Relaxed crystal structures

Ag2PtCl6 (P-31m), relaxed in r2SCAN+rVV10:
{"group": "P-31m", "cell": {"a": 6.237, "c": 5.825}, "sites": [["Pt", "1a", 0, 0, 0], ["Ag", "2d", "1/3", "2/3", 0.5], ["Cl", "6k", 0.3112, 0, 0.2283]]}

AgAuCl4 (I4/mcm), relaxed in r2SCAN+rVV10:
{"group": "I4/mcm", "cell": {"a": 6.713, "c": 12.25}, "sites": [["Ag", "4a", 0, 0, 0.25], ["Au", "4d", 0, 0.5, 0], ["Cl", "16l", 0.1743, 0.6743, 0.1317]]}

AgBr5Cl4 (I4/m), relaxed in r2SCAN+rVV10:
{"group": "I4/m", "cell": {"a": 9.291, "c": 6.829}, "sites": [["Ag", "2a", 0, 0, 0], ["Br", "2b", 0, 0, 0.5], ["Br", "8h", 0.2282, 0.3645, 0], ["Cl", "8h", 0.0019, 0.2849, 0]]}

AgBr5Cl4 (P-4), relaxed in r2SCAN+rVV10:
{"group": "P-4", "cell": {"a": 8.678, "c": 3.883}, "sites": [["Ag", "1a", 0, 0, 0], ["Br", "1c", 0.5, 0.5, 0], ["Br", "4h", 0.2319, 0.3711, 0.2234], ["Cl", "4h", 1.0049, 0.2585, 0.3611]]}

AgBr5Cl4 (I-4), relaxed in r2SCAN+rVV10:
{"group": "I-4", "cell": {"a": 12.022, "c": 3.944}, "sites": [["Ag", "2a", 0, 0, 0], ["Br", "2d", 0, 0.5, 0.75], ["Br", "8g", 0.9297, 0.3074, 0.0627], ["Cl", "8g", 0.8743, 0.1447, 0.2986]]}

Ag4Br5Cl (Cm), relaxed in r2SCAN+rVV10:
{"group": "Cm", "cell": {"a": 5.728, "b": 5.734, "c": 15.525, "beta": 97.56}, "sites": [["Ag", "2a", 0, 0, 0], ["Ag", "2a", 0.5516, 0, 0.1832], ["Ag", "2a", 0.1225, 0, 0.3711], ["Ag", "2a", 0.6657, 0, 0.5586], ["Br", "2a", 0.4883, 0, 0.0017], ["Br", "2a", 0.054, 0, 0.1887], ["Br", "2a", 0.6224, 0, 0.3739], ["Br", "2a", 0.1875, 0, 0.5562], ["Br", "2a", 0.963, 0, 0.7166], ["Cl", "2a", 0.7781, 0, 0.8365]]}

AgBrCl6 (R-3), relaxed in r2SCAN+rVV10:
{"group": "R-3", "cell": {"a": 6.245, "c": 17.366}, "sites": [["Br", "3a", 0, 0, 0], ["Ag", "3b", 0, 0, 0.5], ["Cl", "18f", 0.3188, 0.3176, 0.0815]]}

AgBrCl4 (I4/mcm), relaxed in r2SCAN+rVV10:
{"group": "I4/mcm", "cell": {"a": 6.782, "c": 12.507}, "sites": [["Ag", "4a", 0, 0, 0.25], ["Br", "4d", 0, 0.5, 0], ["Cl", "16l", 0.1767, 0.6767, 0.1363]]}

Ag4IBr4Cl (Cm), relaxed in r2SCAN+rVV10:
{"group": "Cm", "cell": {"a": 5.753, "b": 5.769, "c": 15.847, "beta": 98.39}, "sites": [["Ag", "2a", 0, 0, 0], ["Ag", "2a", 0.5672, 0, 0.178], ["Ag", "2a", 0.1461, 0, 0.361], ["Ag", "2a", 0.6992, 0, 0.5488], ["Br", "2a", 0.4943, 0, 0.001], ["Br", "2a", 0.0699, 0, 0.1846], ["Br", "2a", 0.6477, 0, 0.3673], ["Br", "2a", 0.2231, 0, 0.542], ["I", "2a", 1.0165, 0, 0.7074], ["Cl", "2a", 0.8253, 0, 0.8344]]}

Ag3IBr3Cl (C2/m), relaxed in r2SCAN+rVV10:
{"group": "C2/m", "cell": {"a": 5.799, "b": 5.797, "c": 25.191, "beta": 89.37}, "sites": [["Ag", "4i", 0.7471, 0, 0.0578], ["Ag", "4i", 0.2429, 0, 0.1668], ["Ag", "4i", 0.711, 0, 0.2867], ["Br", "4i", 0.2473, 0, 0.0554], ["Br", "4i", 0.7434, 0, 0.1701], ["Br", "4i", 0.246, 0, 0.2776], ["I", "4i", 0.9655, 0, 0.3827], ["Cl", "4i", 0.726, 0, 0.4595]]}

Ag3SBr3Cl (C2), no spin, relaxed in r2SCAN+rVV10:
{"group": "C2", "cell": {"a": 5.732, "b": 5.686, "c": 24.122, "beta": 94.64}, "sites": [["Ag", "4c", 0.7694, 0, 0.0581], ["Ag", "4c", 0.3111, 0.0005, 0.1823], ["Ag", "4c", 0.8512, 0.0044, 0.295], ["Br", "4c", 0.2703, 0, 0.0609], ["Br", "4c", 0.8097, 0.0001, 0.1781], ["Br", "4c", 0.3519, 0.0044, 0.3012], ["S", "4c", 0.8605, 0.8282, 0.4752], ["Cl", "4c", 0.8821, 0.0764, 0.409]]}

Ag3SBr3Cl (C2), relaxed in r2SCAN+rVV10:
{"group": "C2", "cell": {"a": 5.734, "b": 5.682, "c": 24.128, "beta": 94.63}, "sites": [["Ag", "4c", 0.7694, 0, 0.0581], ["Ag", "4c", 0.3114, 0.0005, 0.1823], ["Ag", "4c", 0.8519, 0.0062, 0.2949], ["Br", "4c", 0.2703, -0.0001, 0.0609], ["Br", "4c", 0.8099, 0.0002, 0.178], ["Br", "4c", 0.3527, 0.0056, 0.3013], ["S", "4c", 0.8606, 0.8275, 0.4751], ["Cl", "4c", 0.8826, 0.0762, 0.4091]]}

Ag3SBr4Cl (Cm), no spin, relaxed in r2SCAN+rVV10:
{"group": "Cm", "cell": {"a": 5.634, "b": 5.702, "c": 14.618, "beta": 89.02}, "sites": [["Ag", "2a", 0, 0, 0], ["Ag", "2a", 0.4947, 0, 0.1915], ["Ag", "2a", 0.98, 0, 0.39], ["Br", "2a", 0.5038, 0, -0.0067], ["Br", "2a", 0.9943, 0, 0.195], ["Br", "2a", 0.4863, 0, 0.3925], ["Br", "2a", 0.1428, 0, 0.5801], ["S", "2a", 0.9046, 0, 0.7021], ["Cl", "2a", 0.1288, 0, 0.8101]]}

Ag3IBr3Cl (Aem2), relaxed in r2SCAN+rVV10:
{"group": "Aem2", "cell": {"a": 25.302, "b": 5.794, "c": 5.787}, "sites": [["Ag", "4c", 0.0575, 0.25, 0.75], ["Ag", "4c", 0.1663, 0.25, 0.2504], ["Ag", "4c", 0.2856, 0.25, 0.7258], ["Br", "4c", 0.0553, 0.25, 0.25], ["Br", "4c", 0.1695, 0.25, 0.7511], ["Br", "4c", 0.2768, 0.25, 0.2589], ["I", "4c", 0.3817, 0.25, 0.9829], ["Cl", "4c", 0.4581, 0.25, 0.7454]]}

Ag4IBr4Cl (Cm), relaxed in r2SCAN:
{"group": "Cm", "cell": {"a": 5.811, "b": 5.841, "c": 15.98, "beta": 98.29}, "sites": [["Ag", "2a", 0, 0, 0], ["Ag", "2a", 0.5701, 0, 0.1785], ["Ag", "2a", 0.1461, 0, 0.3607], ["Ag", "2a", 0.6995, 0, 0.5483], ["Br", "2a", 0.4977, 0, 0.0026], ["Br", "2a", 0.0728, 0, 0.1852], ["Br", "2a", 0.6481, 0, 0.3678], ["Br", "2a", 0.2244, 0, 0.5417], ["I", "2a", 0.0179, 0, 0.7058], ["Cl", "2a", 0.8359, 0, 0.8336]]}
